Relaxed structures: amorphous Si31Te60Se9

A learned potential made each cell by melting and quenching, and DFT then relaxed it at 0 K.

A cell of the glass, with its volume free (9 Se, 31 Si and 60 Te atoms), relaxed in r2SCAN+rVV10:
100
Lattice="15.2463 0 0 0 15.2463 0 0 0 15.2463" pbc="T T T"
Te 6.133 12.858 -0.001
Te 7.985 6.108 0.12
Si 3.162 2.232 0.347
Si 8.554 12.342 0.477
Se 0.49 13.886 0.51
Te 9.08 9.844 0.625
Si 14.623 0.589 0.748
Si 6.112 0.017 0.855
Se 12.45 11.998 0.941
Si 7.071 8.329 0.964
Te 0.353 5.86 1.123
Se 12.723 8.212 1.249
Te 4.037 4.387 1.348
Te 3.731 0.226 1.754
Si 14.472 12.574 1.893
Te 11.504 4.556 1.965
Si 0.745 10.76 1.987
Si 13.351 6.227 2.264
Se 2.765 11.713 2.498
Te 9.386 13.614 2.505
Si 7.487 0.038 2.758
Te 13.739 1.045 3.081
Te 8.271 2.374 3.208
Te 9.913 6.471 3.213
Te 3.737 7.85 3.337
Te 6.512 8.277 3.436
Te 0.286 8.925 3.648
Si 14.178 13.913 3.84
Te 3.94 3.601 4.009
Te 11.598 10.003 3.98
Te 6.041 12.049 4.155
Si 2.087 12.274 4.624
Si 6.521 14.444 4.736
Te 13.525 6.222 4.843
Si 11.48 7.654 4.911
Se 0.939 14.222 4.912
Si 3.664 5.908 4.993
Te 12.114 13.599 5.292
Te 7.542 5.576 5.398
Si 8.938 1.87 5.613
Si 1.013 10.385 5.567
Se 11.199 2.361 5.652
Si 4.133 12.761 5.657
Se 4.542 15.026 5.787
Si 12.275 11.182 6.082
Te 1.477 6.163 6.331
Te 8.472 14.725 6.341
Te 5.316 6.29 6.856
Te 8.165 10.886 6.865
Te 2.776 9.219 6.956
Te 7.696 3.378 7.192
Te 10.71 7.815 7.296
Te 14.424 10.582 7.287
Si 10.556 10.358 7.507
Si 11.661 2.471 7.891
Te 3.969 11.597 7.917
Se 13.913 2.771 8.038
Te 7.284 8.924 8.617
Te 13.901 6.895 8.817
Te 13.291 13.779 8.801
Te 2.557 5.664 8.897
Te 10.795 0.271 9.033
Te 10.832 4.424 9.24
Si 13.366 4.498 9.498
Te 5.939 13.571 9.476
Te 1.727 13.841 9.471
Te 4.423 1.878 9.624
Te 10.761 11.012 9.959
Te 8.377 1.8 10.11
Si 0.816 7.032 10.107
Si 3.921 14.785 10.394
Te 0.952 9.542 10.635
Si 8.751 9.593 10.604
Te 4.846 7.498 11.056
Te 3.568 10.135 11.157
Si 13.603 14.431 11.175
Te 0.538 0.405 11.267
Te 7.493 14.835 11.371
Te 6.605 5.077 11.641
Te 11.7 0.821 11.68
Te 14.448 3.818 11.662
Te 3.41 3.31 11.797
Te 9.904 7.696 11.832
Si 0.312 6.033 12.15
Te 7.151 10.802 12.183
Se 13.599 12.624 12.652
Si 6.256 8.577 12.877
Te 3.729 14.662 12.94
Si 7.816 6.824 12.959
Te 13.638 7.493 12.951
Si 4.34 1.768 13.605
Te 2.311 5.977 13.616
Te 9.853 12.971 13.603
Si 12.229 13.336 14.332
Te 6.753 1.851 14.464
Te 12.373 0.61 14.729
Te 0.722 2.336 14.822
Te 0.908 9.844 14.906
Te 4.94 8.896 14.99
Si 14.591 7.875 15.215

A cell of the glass, with its volume free (9 Se, 31 Si and 60 Te atoms), relaxed in r2SCAN+rVV10:
100
Lattice="15.2057 0 0 0 15.2057 0 0 0 15.2057" pbc="T T T"
Te 2.99 7.691 0.374
Te 6.966 7.405 0.714
Te 12.767 13.424 0.74
Te 8.615 2.103 0.805
Te 3.835 0.736 1.042
Si 6.026 14.635 1.034
Te 12.356 7.147 1.312
Te 9.047 9.864 1.876
Te 0.48 10.653 1.87
Te 5.545 12.27 1.877
Te 14.326 1.672 2.125
Te 1.547 13.195 2.221
Si 7.731 0.316 2.384
Si 14.475 14.335 2.409
Te 2.114 4.389 2.549
Te 11.514 4.803 2.595
Si 3.464 6.581 2.579
Te 9.47 13.748 2.689
Si 7.838 11.849 2.863
Te 5.953 6.164 2.967
Te 14.533 7.371 3.018
Te 3.751 2.279 3.413
Te 11.17 10.478 3.518
Te 10.826 1.89 4.22
Te 9.804 6.181 4.238
Te 2.562 8.306 4.22
Te 6.844 1.149 4.649
Te 14.861 2.511 4.706
Te 13.584 13.812 4.715
Te 7.426 11.063 5.25
Si 12.936 0.992 5.286
Te 13.511 8.387 5.402
Si 9.851 10.515 5.693
Te 3.735 4.722 5.941
Si 11.441 6.995 5.938
Te 8.38 14.705 6.304
Si 3.248 7.183 6.382
Si 10.032 1.406 6.6
Te 1.48 15.18 6.577
Te 4.35 12.329 6.853
Te 0.439 11.235 6.95
Te 11.065 12.312 7.041
Te 9.809 8.456 7.205
Te 5.369 8.21 7.304
Te 12.388 5.19 7.398
Te 12.254 0.853 7.703
Si 2.081 13.009 7.75
Te 3.661 1.265 7.802
Se 1.481 7.418 7.811
Te 8.658 3.107 7.881
Si 2.928 3.662 8.084
Se 0.659 4.017 8.183
Si 4.11 10.203 8.181
Si 1.802 9.62 8.335
Si 10.475 4.509 8.899
Se 4.518 4.76 9.31
Si 10.567 11.586 9.437
Te 8.195 10.684 9.621
Se 12.34 10.192 9.979
Te 6.258 14.447 9.986
Te 9.056 6.253 10.129
Te 1.92 13.54 10.23
Se 11.552 3.138 10.391
Si 0.193 3.978 10.462
Se 1.079 9.61 10.517
Te 4.823 10.536 10.561
Se 0.238 1.716 10.841
Te 10.218 13.72 10.809
Si 7.843 12.794 10.985
Se 12.797 6.753 11.088
Si 13.216 4.506 11.205
Si 2.492 11.271 11.196
Si 3.877 5.1 11.482
Te 1.472 5.795 11.652
Te 7.171 2.856 11.903
Si 10.698 6.602 12.011
Se 13.638 12.815 12.018
Si 6.09 0.577 12.115
Te 3.665 1.285 12.192
Te 5.24 7.104 12.208
Si 12.656 10.761 12.2
Si 4.858 3.415 12.75
Si 15.177 1.514 13.134
Te 10.389 10.98 13.237
Te 6.959 12.16 13.309
Si 12.922 4.022 13.501
Te 14.129 9.144 13.54
Te 2.744 11.1 13.706
Te 12.767 1.517 13.833
Te 10.522 4.771 13.779
Te 10.133 8.274 13.822
Te 1.148 14.611 13.848
Si 6.905 14.572 13.994
Si 14.462 13.005 14.13
Te 9.312 0.167 14.164
Te 1.338 3.141 14.427
Si 5.006 6.453 14.626
Si 0.338 10.98 14.556
Te 14.556 5.045 15.14
Te 4.982 4.016 15.174

A cell of the glass, with its volume free (9 Se, 31 Si and 60 Te atoms), relaxed in r2SCAN+rVV10:
100
Lattice="15.2312 0 0 0 15.2312 0 0 0 15.2312" pbc="T T T"
Te 13.95 5.406 0.113
Te 14.563 8.086 0.247
Te 6.343 12.18 0.398
Si 12.306 9.02 0.874
Si 1.904 0.429 1.358
Se 4.629 8.668 1.39
Te 4.44 0.196 1.74
Se 0.95 2.388 2.071
Si 2.941 3.553 2.071
Si 12.546 5.467 2.204
Te 10.934 7.369 2.154
Te 13.063 11.023 2.242
Te 10.843 3.623 2.306
Te 2.181 11.749 2.311
Te 0.421 13.853 2.35
Si 6.979 11.342 2.697
Te 9.447 10.776 2.816
Si 4.534 2.245 3.217
Te 2.725 5.818 3.164
Te 12.022 15.226 3.158
Si 5.583 9.544 3.307
Te 9.21 14.828 3.284
Te 6.433 3.874 3.45
Te 14.775 9.81 4.093
Te 6.471 13.318 4.268
Te 13.73 5.168 4.431
Te 7.235 7.949 4.373
Si 9.821 12.689 4.497
Si 11.717 3.637 4.692
Si 4.55 4.987 4.777
Te 4.007 10.497 5.035
Te 2.76 14.916 5.161
Si 12.185 1.432 5.27
Te 12.173 12.862 5.397
Si 4.281 1.665 5.474
Te 14.691 1.159 5.629
Te 12.84 8.595 5.617
Si 5.559 6.805 5.872
Te 9.941 6.99 6.069
Se 3.446 3.63 6.33
Te 8.07 12.243 6.27
Te 1.677 7.189 6.409
Si 3.905 8.398 6.43
Te 6.539 1.143 6.506
Te 9.977 4.003 6.493
Te 10.503 1.04 7.009
Te 11.728 10.683 7.127
Te 0.383 12.591 7.435
Si 2.227 14.386 7.556
Te 6.539 5.652 7.905
Si 14.993 1.667 8.046
Si 8.756 6.888 8.25
Te 14.551 4.081 8.527
Te 0.588 8.4 8.632
Te 4.507 9.415 8.642
Te 4.257 13.3 8.553
Si 5.794 0.08 8.677
Se 1.867 1.111 8.733
Te 13.252 0.2 9.333
Si 14.548 13.184 9.648
Te 8.543 9.024 9.653
Te 10.28 5.545 9.787
Te 7.881 14.381 9.787
Si 2.781 8.101 9.866
Se 3.465 5.954 10.223
Se 5.178 1.622 10.269
Te 12.706 11.61 10.414
Si 14.901 4.073 11.048
Te 1.262 13.354 11.205
Si 9.742 7.5 11.263
Si 7.064 0.942 11.416
Se 8.71 2.526 11.36
Te 6.299 11.518 11.489
Si 13.461 0.693 11.901
Te 15.015 6.456 11.857
Te 1.793 3.113 12.016
Si 2.151 5.59 12.077
Te 2.449 9.254 12.104
Te 12.959 3.096 12.328
Te 11.863 8.303 12.372
Te 11.194 15.042 12.497
Te 4.626 13.365 12.567
Si 12.193 12.731 12.695
Se 6.797 5.428 12.834
Te 5.256 9.255 12.865
Si 15.194 14.555 12.994
Si 8.689 6.652 13.165
Si 8.321 3.723 13.302
Te 10.087 11.818 13.701
Te 6.453 0.192 13.751
Se 10.148 5.014 13.829
Te 2.092 0.199 14.089
Te 3.135 6.321 14.298
Si 10.753 9.472 14.312
Te 13.959 12.951 14.497
Te 8.386 8.56 14.805
Te 2.228 11.224 14.802
Te 4.11 3.838 15.05
Te 8.024 2.218 15.207
Si 4.598 10.435 15.159

A cell of the glass, with its volume free (9 Se, 31 Si and 60 Te atoms), relaxed in r2SCAN+rVV10:
100
Lattice="15.3534 0 0 0 15.3534 0 0 0 15.3534" pbc="T T T"
Te 12.49 6.451 0.142
Se 0.087 8.625 0.257
Te 1.096 12.763 0.693
Te 9.39 4.062 0.873
Te 9.804 12.713 0.862
Te 7.204 7.774 1.286
Si 6.901 4.001 1.387
Te 13.595 14.42 1.484
Te 13.482 3.204 1.572
Te 5.735 12.073 1.628
Si 13.815 7.911 1.737
Te 5.965 1.729 2.03
Te 1.629 1.092 2.332
Te 12.364 9.844 2.428
Te 7.866 13.529 2.639
Si 14.474 1.142 2.652
Te 2.169 3.733 2.852
Te 5.996 5.768 2.882
Te 10.303 5.366 3.133
Te 10.137 1.321 3.337
Te 8.422 9.218 3.318
Si 11.748 3.318 3.444
Si 6.243 10.473 3.501
Te 14.861 6.742 3.73
Te 0.769 10.762 3.799
Se 4.486 9.011 3.918
Te 11.81 13.013 4.038
Si 5.405 2.031 4.478
Si 13.657 1.086 4.85
Si 11.579 0.026 4.921
Si 12.642 9.46 4.93
Si 14.908 8.943 5.043
Te 3.63 3.682 5.171
Te 4.721 15.068 5.17
Se 6.206 11.721 5.409
Te 13.093 3.437 5.591
Se 11.605 7.566 5.716
Si 4.41 10.367 5.753
Te 2.308 11.806 5.821
Si 11.791 11.39 5.993
Te 7.192 2.533 6.193
Te 2.496 6.89 6.202
Te 15.151 15.038 6.279
Te 9.397 10.784 6.482
Te 8.002 6.821 6.798
Si 0.586 8.28 7.069
Si 9.961 8.395 7.086
Si 6.112 0.439 7.165
Te 10.947 0.028 7.352
Se 7.53 14.043 7.517
Si 13.206 14.397 7.789
Se 14.461 6.701 7.904
Te 5.092 9.271 7.938
Te 0.633 2.965 7.967
Te 13.208 11.877 8.021
Te 3.024 6.224 8.838
Te 3.506 13.07 8.82
Si 0.666 5.344 8.929
Te 0.972 9.761 9.101
Si 8.588 6.435 9.232
Te 4.918 1.176 9.278
Si 3.408 10.552 9.254
Te 9.159 3.97 9.457
Te 10.519 8.02 9.531
Si 7.609 13.913 9.824
Si 14.826 1.965 9.967
Te 13.712 15.097 10.162
Te 8.239 11.529 10.307
Si 5.3 14.223 10.274
Te 13.074 3.883 10.404
Se 6.696 6.914 10.466
Te 9.255 0.107 10.871
Si 15.191 5.274 11.11
Te 4.198 10.056 11.579
Te 3.663 4.081 11.744
Te 1.003 12.82 11.778
Si 9.442 4.048 11.96
Te 14.689 7.544 11.965
Te 0.813 1.567 12.056
Te 11.404 13.668 12.277
Si 9.448 12.128 12.435
Si 1.259 4.045 12.502
Si 7.502 7.076 12.606
Te 11.705 3.07 12.689
Si 3.234 12.089 12.724
Te 4.771 14.136 12.744
Se 9.589 6.173 12.813
Te 7.691 2.604 13.075
Te 10.319 9.907 13.278
Te 7.616 9.375 13.651
Se 5.779 6.318 13.937
Si 15.073 13.18 13.944
Te 12.972 11.793 14.034
Te 4.1 2.834 14.234
Te 7.934 13.138 14.179
Te 14.349 0.252 14.369
Si 14.729 6.82 14.389
Si 6.239 4.152 14.502
Te 1.038 4.932 14.825
Te 2.932 10.983 14.938

A cell of the glass, with its volume free (9 Se, 31 Si and 60 Te atoms), relaxed in r2SCAN+rVV10:
100
Lattice="15.262 0 0 0 15.262 0 0 0 15.262" pbc="T T T"
Si 9.042 0.551 0.211
Si 2.252 12.473 0.441
Si 5.398 0.386 0.552
Te 8.243 10.746 0.552
Te 10.028 2.861 0.707
Te 10.616 7.291 0.698
Si 1.694 14.721 0.826
Si 10.382 12.066 1.055
Te 5.246 7.801 1.267
Te 12.626 10.899 1.348
Te 13.552 1.371 1.399
Se 1.7 5.815 1.581
Te 7.405 14.987 1.943
Te 0.738 9.225 2.105
Te 3.509 0.569 2.2
Te 14.948 14.414 2.325
Si 3.643 6.402 2.649
Te 1.868 11.639 2.815
Te 4.717 4.172 3.107
Te 13.335 5.06 3.073
Te 10.217 13.121 3.341
Si 13.928 2.614 3.532
Si 0.538 5.221 3.497
Te 6.88 7.65 3.524
Te 1.093 2.865 4.218
Te 8.378 3.521 4.357
Si 6.555 5.261 4.417
Te 9.597 10.722 4.515
Te 6.261 12.957 4.672
Te 3.441 7.705 4.826
Te 12.544 1.367 5.21
Te 0.766 7.03 5.225
Te 13.401 12.398 5.308
Te 12.762 8.492 5.998
Si 11.634 10.749 5.972
Te 4.022 11.974 6.018
Te 4.99 1.71 6.064
Te 10.077 6.044 6.152
Te 5.926 5.92 6.803
Si 7.356 13.592 6.84
Te 9.713 14.446 6.835
Te 1.129 0.303 6.977
Si 14.144 1.475 7.175
Te 8.48 2.638 7.239
Te 1.32 10.41 7.259
Si 14.497 11.87 7.514
Si 8.19 5.191 7.586
Si 5.765 15.119 7.573
Si 11.107 7.697 7.728
Te 14.174 3.948 7.829
Te 1.553 4.815 8.06
Si 10.968 11.067 8.183
Te 3.82 13.639 8.279
Si 15.134 13.905 8.43
Se 9.597 9.245 8.471
Te 4.308 2.748 8.643
Te 7.32 12.056 8.815
Si 9.719 12.909 8.943
Te 13.029 15.222 8.906
Te 10.805 2.765 9.061
Te 13.139 10.931 9.453
Te 6.449 1.222 9.633
Te 12.463 6.755 9.614
Si 1.722 10.717 9.745
Te 8.306 5.883 9.986
Si 10.685 5.037 10.203
Te 4.296 6.749 10.385
Si 1.529 4.066 10.459
Te 0.971 13.007 10.537
Te 4.098 10.435 10.557
Se 0.856 1.906 10.714
Se 0.738 8.929 10.853
Te 10.318 13.779 11.099
Te 3.824 4.261 11.548
Si 2.872 8.468 11.566
Se 15.237 5.16 11.76
Se 8.782 2.318 12.195
Si 15.105 2.989 12.476
Te 3.237 15.241 12.559
Te 11.27 5.106 12.693
Te 7.022 14.025 12.672
Te 12.82 2.04 12.813
Te 11.01 9.827 12.945
Te 14.344 14.924 13.078
Se 7.698 7.659 13.278
Si 7.645 1.006 13.671
Si 9.302 3.909 13.77
Te 2.884 7.906 14.021
Te 0.634 11.58 13.977
Si 1.261 0.557 14.076
Si 4.925 14.157 14.103
Se 1.159 2.827 14.347
Te 14.26 7.665 14.304
Si 9.277 8.834 14.491
Se 5.92 2.256 14.558
Te 7.463 5.498 14.614
Si 0.862 9.245 14.859
Te 10.878 14.156 14.936
Si 12.234 9.004 14.989
Te 4.61 11.87 15.087

A cell of the glass, with its volume free (9 Se, 31 Si and 60 Te atoms), relaxed in r2SCAN+rVV10:
100
Lattice="15.2335 0 0 0 15.2335 0 0 0 15.2335" pbc="T T T"
Te 0.219 3.588 0.08
Te 5.475 6.685 0.178
Si 13.064 4.481 0.438
Te 5.484 0.817 0.522
Si 14.707 1.32 0.815
Te 11.079 12.691 0.81
Te 9.91 8.589 1.073
Te 13.824 9.913 1.408
Te 1.431 12.979 1.583
Te 1.558 6.728 1.901
Si 11.373 10.44 1.929
Te 7.851 12.572 1.919
Te 8.947 1.468 2.128
Si 0.929 0.148 2.263
Te 2.669 9.22 2.279
Se 2.808 1.474 2.486
Te 12.782 1.583 2.618
Te 5.15 12.039 2.576
Si 6.48 1.599 2.703
Si 14.642 11.873 2.721
Te 12.683 4.355 2.938
Te 12.757 13.625 2.858
Te 5.488 3.923 3.046
Se 6.574 8.482 3.673
Te 14.713 6.868 3.849
Te 9.291 5.135 3.948
Si 8.905 12.503 4.233
Si 5.742 10.481 4.425
Te 10.646 10.641 4.373
Se 5.902 0.262 4.48
Te 14.937 0.38 4.468
Si 3.662 0.813 4.536
Si 2.695 8.674 4.744
Si 6.949 4.932 4.833
Si 0.421 8.762 5.208
Te 14.801 11.158 5.155
Te 9.808 14.697 5.212
Te 3.544 6.411 5.42
Si 5.998 7.019 5.359
Te 2.232 14.104 5.45
Te 11.67 7.515 5.868
Te 7.087 11.999 5.904
Te 3.891 10.387 6.11
Si 10.252 5.448 6.273
Te 3.314 2.492 6.407
Se 7.025 3.786 6.814
Te 11.75 3.532 7.007
Si 2.214 0.477 7.476
Te 7.094 7.7 7.544
Si 9.654 13.823 7.591
Si 8.331 5.489 7.682
Te 0.258 8.21 7.669
Te 9.647 11.254 7.731
Si 13.142 7.312 7.89
Te 0.264 4.139 8.017
Te 15.007 0.778 8.143
Se 7.639 14.683 8.32
Si 13.147 5.012 8.51
Te 15.158 13.227 8.492
Se 11.337 14.699 8.778
Te 12.171 11.171 8.969
Te 3.633 14.77 9.335
Si 12.267 8.746 9.519
Te 2.662 10.609 9.62
Te 3.944 4.016 9.805
Se 10.101 8.043 9.829
Te 8.643 4.454 9.963
Si 1.912 12.994 10.003
Si 1.472 3.913 10.261
Te 6.875 11.342 10.306
Si 7.853 13.698 10.368
Si 10.324 6.06 10.939
Te 12.691 5.059 11.01
Te 10.188 14.39 11.195
Te 0.884 1.619 11.289
Te 5.093 7.444 11.368
Te 13.818 8.985 11.523
Se 1.26 5.71 11.664
Si 3.585 5.48 11.856
Te 6.063 1.867 12.147
Si 3.01 10.866 12.108
Si 6.771 14.692 12.174
Si 5.299 11.558 12.318
Te 1.398 12.787 12.486
Te 13.22 2.073 12.594
Se 4.789 13.753 12.764
Te 11.766 10.021 13.015
Te 9.388 6.439 13.246
Te 2.751 1.796 13.293
Te 8.334 2.899 13.435
Si 4.816 8.341 13.729
Te 2.358 9.07 13.743
Te 8.54 14.075 13.902
Te 3.975 4.501 14.181
Si 11.195 7.886 14.245
Te 6.362 10.259 14.193
Te 13.877 15.118 14.157
Te 11.314 3.013 14.534
Te 13.446 6.793 14.707
Si 7.906 1.061 15.087
